Relaxed structures from a DFT study of SiHN(C(CH3)(NCH3))(CH3) adsorbed on Si-terminated CoSi2(111)

They can include metastable forms and reference structures, such as a clean host or a free molecule. Learned potentials proposed many of the starting structures, and made any amorphous part.

A slab (C4Co36H10N2Si73), relaxed in rev-vdW-DF2 with the first 54 atoms held:
125
Lattice="11.3475 0 0 -5.6737 9.8272 0 0 0 27.5" pbc="T T F"
Si 0 2.184 6
Si 3.783 2.184 6
Si 7.565 2.184 6
Si -1.891 5.46 6
Si 1.891 5.46 6
Si 5.674 5.46 6
Si -3.782 8.735 6
Si 0 8.735 6
Si 3.783 8.735 6
Co 1.891 1.092 6.772
Co 5.674 1.092 6.772
Co 9.456 1.092 6.772
Co 0 4.368 6.772
Co 3.783 4.368 6.772
Co 7.565 4.368 6.772
Co -1.891 7.643 6.772
Co 1.891 7.643 6.772
Co 5.674 7.643 6.772
Si 0 0 7.544
Si 3.783 0 7.544
Si 7.565 0 7.544
Si -1.891 3.276 7.544
Si 1.891 3.276 7.544
Si 5.674 3.276 7.544
Si -3.783 6.552 7.544
Si 0 6.552 7.544
Si 3.783 6.552 7.544
Si 1.891 1.092 9.088
Si 5.674 1.092 9.088
Si 9.456 1.092 9.088
Si 0 4.368 9.088
Si 3.783 4.368 9.088
Si 7.565 4.368 9.088
Si -1.891 7.643 9.088
Si 1.891 7.643 9.088
Si 5.674 7.643 9.088
Co 0 0 9.861
Co 3.783 0 9.861
Co 7.565 0 9.861
Co -1.891 3.276 9.861
Co 1.891 3.276 9.861
Co 5.674 3.276 9.861
Co -3.783 6.552 9.861
Co 0 6.552 9.861
Co 3.783 6.552 9.861
Si 0 2.184 10.633
Si 3.783 2.184 10.633
Si 7.565 2.184 10.633
Si -1.891 5.46 10.633
Si 1.891 5.46 10.633
Si 5.674 5.46 10.633
Si -3.782 8.735 10.633
Si 0 8.735 10.633
Si 3.783 8.735 10.633
Si -1.859 3.252 12.19
Si 1.916 3.252 12.188
Si 5.691 3.259 12.195
Si 0.025 6.531 12.188
Si 3.807 6.534 12.188
Si -3.761 6.554 12.193
Si -5.646 9.813 12.191
Si -1.87 9.819 12.177
Si 1.917 9.814 12.189
Co 0.027 2.16 12.943
Co 7.592 2.173 12.936
Co -1.873 5.437 12.921
Co 1.914 5.438 12.943
Co 5.697 5.452 12.941
Co 0.021 8.721 12.932
Co 3.805 8.72 12.94
Co 3.798 2.165 12.963
Co -3.759 8.745 12.96
Si 5.693 1.082 13.693
Si 9.477 1.08 13.715
Si 0.021 4.351 13.7
Si 3.798 4.353 13.705
Si 7.58 4.358 13.708
Si -1.874 7.627 13.675
Si 1.914 7.625 13.691
Si 5.697 7.64 13.716
Si 1.908 1.099 13.77
Si 7.58 2.175 15.246
Si -1.885 5.437 15.224
Si 0.043 8.714 15.223
Si 3.792 8.727 15.246
Si 0.001 2.187 15.256
Si 3.774 2.164 15.291
Si 1.906 5.438 15.267
Si 5.688 5.461 15.252
Si -3.762 8.784 15.274
Co 5.69 1.074 15.985
Co 9.465 1.09 16.026
Co 0.006 4.353 15.999
Co 3.79 4.356 15.998
Co 7.576 4.359 16.021
Co -1.888 7.626 15.958
Co 1.908 7.635 15.998
Co 5.703 7.656 16.025
Co 1.847 1.173 16.18
Si 5.684 3.273 16.648
Si -0.01 6.549 16.599
Si -1.889 3.284 16.691
Si -3.773 6.539 16.658
Si 3.808 6.551 16.663
Si -1.786 9.741 16.697
Si 1.902 9.823 16.678
Si 5.63 9.816 16.69
Si 1.854 3.357 16.898
Si 2.438 0.796 18.264
N 2.065 3.736 18.75
H 0.399 4.968 18.949
H 1.932 5.873 18.894
N 3.43 1.948 19.28
C 1.447 4.956 19.276
H -3.804 9.737 19.333
C 3.105 3.232 19.435
H 5.531 1.714 19.532
H 4.545 0.286 19.884
C 4.584 1.378 19.985
H 3.763 5.159 20.128
H 4.994 3.879 20.183
C 3.929 4.098 20.343
H 1.471 4.959 20.374
H 4.565 1.634 21.054
H 3.705 3.91 21.405

A slab (C4Co36H10N2Si73), relaxed in rev-vdW-DF2 with the first 54 atoms held:
125
Lattice="11.3475 0 0 -5.6737 9.8272 0 0 0 27.5" pbc="T T F"
Si 0 2.184 6
Si 3.783 2.184 6
Si 7.565 2.184 6
Si -1.891 5.46 6
Si 1.891 5.46 6
Si 5.674 5.46 6
Si -3.782 8.735 6
Si 0 8.735 6
Si 3.783 8.735 6
Co 1.891 1.092 6.772
Co 5.674 1.092 6.772
Co 9.456 1.092 6.772
Co 0 4.368 6.772
Co 3.783 4.368 6.772
Co 7.565 4.368 6.772
Co -1.891 7.643 6.772
Co 1.891 7.643 6.772
Co 5.674 7.643 6.772
Si 0 0 7.544
Si 3.783 0 7.544
Si 7.565 0 7.544
Si -1.891 3.276 7.544
Si 1.891 3.276 7.544
Si 5.674 3.276 7.544
Si -3.783 6.552 7.544
Si 0 6.552 7.544
Si 3.783 6.552 7.544
Si 1.891 1.092 9.088
Si 5.674 1.092 9.088
Si 9.456 1.092 9.088
Si 0 4.368 9.088
Si 3.783 4.368 9.088
Si 7.565 4.368 9.088
Si -1.891 7.643 9.088
Si 1.891 7.643 9.088
Si 5.674 7.643 9.088
Co 0 0 9.861
Co 3.783 0 9.861
Co 7.565 0 9.861
Co -1.891 3.276 9.861
Co 1.891 3.276 9.861
Co 5.674 3.276 9.861
Co -3.783 6.552 9.861
Co 0 6.552 9.861
Co 3.783 6.552 9.861
Si 0 2.184 10.633
Si 3.783 2.184 10.633
Si 7.565 2.184 10.633
Si -1.891 5.46 10.633
Si 1.891 5.46 10.633
Si 5.674 5.46 10.633
Si -3.782 8.735 10.633
Si 0 8.735 10.633
Si 3.783 8.735 10.633
Si 3.809 0.012 12.183
Si -1.858 3.259 12.19
Si 1.922 3.261 12.186
Si 5.693 3.268 12.19
Si -3.753 6.542 12.193
Si 0.019 6.528 12.192
Si 3.807 6.53 12.19
Si -5.641 9.815 12.187
Si 1.913 9.815 12.186
Co 0.033 2.167 12.942
Co 7.589 2.175 12.925
Co -1.875 5.432 12.948
Co 5.704 5.454 12.94
Co -3.748 8.733 12.937
Co 0.018 8.722 12.931
Co 3.806 8.725 12.925
Co 3.806 2.191 12.981
Co 1.909 5.44 12.954
Si 1.917 1.088 13.736
Si 5.692 1.085 13.701
Si 9.475 1.088 13.704
Si 0.023 4.347 13.72
Si 7.573 4.344 13.734
Si 3.805 4.376 13.748
Si -1.87 7.624 13.691
Si 1.909 7.63 13.693
Si 5.7 7.644 13.704
Si 0.003 2.16 15.249
Si 7.59 2.153 15.226
Si 5.718 5.469 15.238
Si -3.746 8.749 15.242
Si 0.03 8.723 15.223
Si 3.789 8.754 15.213
Si 3.777 2.215 15.294
Si -1.89 5.392 15.262
Si 1.926 5.439 15.273
Co 5.676 1.089 15.998
Co 9.468 1.086 16.02
Co 0.038 4.325 16.033
Co -1.873 7.598 15.984
Co 1.887 7.645 16.004
Co 5.721 7.662 16.015
Co 1.865 1.092 16.108
Co 7.511 4.307 16.07
Co 3.852 4.489 16.087
Si -3.758 6.525 16.642
Si 3.798 6.693 16.614
Si 7.562 0.004 16.677
Si 9.452 3.276 16.712
Si 0.009 6.527 16.657
Si -1.787 9.741 16.68
Si 5.628 9.811 16.703
Si 1.93 3.283 16.771
Si 5.626 3.17 16.858
N 4.367 3.958 18.015
Si 2.322 0.819 18.25
C 2.982 3.456 18.461
H 5.993 5.186 18.568
H 2.2 5.466 18.841
C 5.021 4.875 18.975
N 3.008 2.157 19.105
H 4.425 5.782 19.153
C 2.276 4.49 19.344
H -3.722 9.624 19.284
H 1.254 4.131 19.529
H 5.201 4.366 19.936
H 4.886 2.01 20.088
C 3.805 1.973 20.314
H 2.769 4.638 20.316
H 3.59 0.983 20.741
H 3.572 2.733 21.076

A slab (C4Co36H10N2Si73), relaxed in rev-vdW-DF2 with the first 54 atoms held:
125
Lattice="11.3475 0 0 -5.6737 9.8272 0 0 0 27.5" pbc="T T F"
Si 0 2.184 6
Si 3.783 2.184 6
Si 7.565 2.184 6
Si -1.891 5.46 6
Si 1.891 5.46 6
Si 5.674 5.46 6
Si -3.782 8.735 6
Si 0 8.735 6
Si 3.783 8.735 6
Co 1.891 1.092 6.772
Co 5.674 1.092 6.772
Co 9.456 1.092 6.772
Co 0 4.368 6.772
Co 3.783 4.368 6.772
Co 7.565 4.368 6.772
Co -1.891 7.643 6.772
Co 1.891 7.643 6.772
Co 5.674 7.643 6.772
Si 0 0 7.544
Si 3.783 0 7.544
Si 7.565 0 7.544
Si -1.891 3.276 7.544
Si 1.891 3.276 7.544
Si 5.674 3.276 7.544
Si -3.783 6.552 7.544
Si 0 6.552 7.544
Si 3.783 6.552 7.544
Si 1.891 1.092 9.088
Si 5.674 1.092 9.088
Si 9.456 1.092 9.088
Si 0 4.368 9.088
Si 3.783 4.368 9.088
Si 7.565 4.368 9.088
Si -1.891 7.643 9.088
Si 1.891 7.643 9.088
Si 5.674 7.643 9.088
Co 0 0 9.861
Co 3.783 0 9.861
Co 7.565 0 9.861
Co -1.891 3.276 9.861
Co 1.891 3.276 9.861
Co 5.674 3.276 9.861
Co -3.783 6.552 9.861
Co 0 6.552 9.861
Co 3.783 6.552 9.861
Si 0 2.184 10.633
Si 3.783 2.184 10.633
Si 7.565 2.184 10.633
Si -1.891 5.46 10.633
Si 1.891 5.46 10.633
Si 5.674 5.46 10.633
Si -3.782 8.735 10.633
Si 0 8.735 10.633
Si 3.783 8.735 10.633
Si -1.873 3.265 12.183
Si 1.916 3.266 12.179
Si 5.696 3.295 12.182
Si -3.764 6.537 12.185
Si 0.017 6.532 12.182
Si 3.816 6.544 12.193
Si -5.651 9.812 12.188
Si -1.884 9.806 12.188
Si 1.93 9.821 12.197
Co 0.022 2.176 12.923
Co 3.807 2.176 12.928
Co 7.581 2.195 12.948
Co -1.877 5.444 12.93
Co 1.911 5.449 12.925
Co 0.022 8.716 12.914
Co 5.701 5.478 12.995
Co -3.783 8.71 12.967
Co 3.825 8.72 12.972
Si 1.901 1.082 13.693
Si 5.691 1.077 13.664
Si 9.47 1.094 13.702
Si 0.017 4.36 13.697
Si 3.799 4.363 13.694
Si -1.878 7.63 13.705
Si 1.909 7.634 13.697
Si 7.581 4.375 13.754
Si 5.69 7.639 13.821
Si 0.015 2.197 15.216
Si 3.761 2.17 15.216
Si -1.835 5.449 15.218
Si 1.893 5.445 15.222
Si 0.013 8.711 15.213
Si 7.559 2.233 15.255
Si 5.711 5.469 15.31
Si -3.773 8.721 15.271
Si 3.82 8.729 15.286
Co 5.685 1.071 15.948
Co 1.896 1.084 16.004
Co 9.432 1.113 16.005
Co 0.023 4.369 16.016
Co 3.801 4.358 15.99
Co -1.877 7.626 16.014
Co 1.9 7.641 16.004
Co 7.629 4.437 16.151
Co 5.701 7.67 16.256
Si 3.821 0.002 16.6
Si 3.712 6.515 16.63
Si 1.883 9.824 16.641
Si -0.033 0.121 16.655
Si 5.597 3.167 16.703
Si -1.824 3.263 16.67
Si 1.898 3.274 16.681
Si 0.017 6.559 16.692
Si -3.647 6.559 16.808
Si 6.996 4.195 18.24
N 6.651 7.288 18.176
H -3.313 8.864 18.406
C 5.674 6.606 18.901
C -4.103 8.377 18.988
N 5.802 5.302 19.102
H 4.505 8.387 19.201
H -4.846 9.138 19.26
H 7.573 3.496 19.433
H 3.845 4.531 19.364
H 3.675 6.889 19.655
C 4.646 7.401 19.658
C 4.799 4.596 19.914
H -3.653 7.944 19.897
H 5.156 3.575 20.091
H 4.958 7.531 20.71
H 4.651 5.098 20.88

A slab (C4Co36H10N2Si73), relaxed in rev-vdW-DF2 with the first 54 atoms held:
125
Lattice="11.3475 0 0 -5.6737 9.8272 0 0 0 27.5" pbc="T T F"
Si 0 2.184 6
Si 3.783 2.184 6
Si 7.565 2.184 6
Si -1.891 5.46 6
Si 1.891 5.46 6
Si 5.674 5.46 6
Si -3.782 8.735 6
Si 0 8.735 6
Si 3.783 8.735 6
Co 1.891 1.092 6.772
Co 5.674 1.092 6.772
Co 9.456 1.092 6.772
Co 0 4.368 6.772
Co 3.783 4.368 6.772
Co 7.565 4.368 6.772
Co -1.891 7.643 6.772
Co 1.891 7.643 6.772
Co 5.674 7.643 6.772
Si 0 0 7.544
Si 3.783 0 7.544
Si 7.565 0 7.544
Si -1.891 3.276 7.544
Si 1.891 3.276 7.544
Si 5.674 3.276 7.544
Si -3.783 6.552 7.544
Si 0 6.552 7.544
Si 3.783 6.552 7.544
Si 1.891 1.092 9.088
Si 5.674 1.092 9.088
Si 9.456 1.092 9.088
Si 0 4.368 9.088
Si 3.783 4.368 9.088
Si 7.565 4.368 9.088
Si -1.891 7.643 9.088
Si 1.891 7.643 9.088
Si 5.674 7.643 9.088
Co 0 0 9.861
Co 3.783 0 9.861
Co 7.565 0 9.861
Co -1.891 3.276 9.861
Co 1.891 3.276 9.861
Co 5.674 3.276 9.861
Co -3.783 6.552 9.861
Co 0 6.552 9.861
Co 3.783 6.552 9.861
Si 0 2.184 10.633
Si 3.783 2.184 10.633
Si 7.565 2.184 10.633
Si -1.891 5.46 10.633
Si 1.891 5.46 10.633
Si 5.674 5.46 10.633
Si -3.782 8.735 10.633
Si 0 8.735 10.633
Si 3.783 8.735 10.633
Si -1.865 3.266 12.185
Si 1.925 3.268 12.188
Si 5.708 3.26 12.187
Si -3.754 6.527 12.195
Si 0.02 6.532 12.199
Si 3.811 6.526 12.191
Si -5.647 9.815 12.185
Si -1.854 9.815 12.191
Si 1.916 9.824 12.177
Co 0.038 2.178 12.933
Co 3.808 2.176 12.932
Co 1.913 5.444 12.94
Co -3.756 8.727 12.926
Co 0.032 8.718 12.943
Co 3.806 8.714 12.931
Co 7.593 2.185 12.962
Co -1.875 5.442 12.962
Co 5.701 5.437 12.952
Si 1.917 1.084 13.706
Si 5.701 1.087 13.701
Si 9.479 1.086 13.652
Si 0.014 4.354 13.717
Si 3.804 4.354 13.717
Si -1.867 7.634 13.71
Si 1.913 7.631 13.707
Si 5.702 7.628 13.69
Si 7.581 4.353 13.773
Si 0.041 2.169 15.247
Si 3.772 2.178 15.236
Si 1.9 5.454 15.249
Si -3.768 8.744 15.221
Si 3.82 8.693 15.226
Si 7.578 2.172 15.282
Si -1.891 5.425 15.293
Si 5.688 5.441 15.266
Si 0.039 8.748 15.266
Co 9.499 1.054 15.906
Co 1.918 1.084 16.027
Co 5.628 1.104 16.03
Co 0.007 4.345 16.024
Co 3.783 4.354 16.034
Co -1.865 7.642 16.013
Co 1.91 7.643 16.018
Co 5.692 7.628 15.999
Co 7.553 4.363 16.167
Si -3.762 6.607 16.592
Si 1.89 3.271 16.71
Si 5.625 3.294 16.721
Si 0.015 6.538 16.667
Si 3.788 6.542 16.677
Si -5.655 9.815 16.663
Si -1.909 9.805 16.693
Si 9.485 3.215 16.751
Si 2.016 9.799 16.77
Si 6.245 1.148 18.165
C 7.596 3.89 18.235
N 8.789 3.113 18.348
N 6.28 3.006 18.494
H -2.853 5.654 19.043
H 6.717 5.726 19.089
C 7.583 5.061 19.215
H 5.655 0.607 19.433
H 10.109 1.894 19.395
H 4.46 2.766 19.538
C 9.282 2.589 19.607
C 5.385 3.356 19.626
H 5.102 4.416 19.582
H 8.496 2.016 20.135
H -1.694 3.378 20.284
H 7.606 4.717 20.265
H 5.861 3.129 20.591
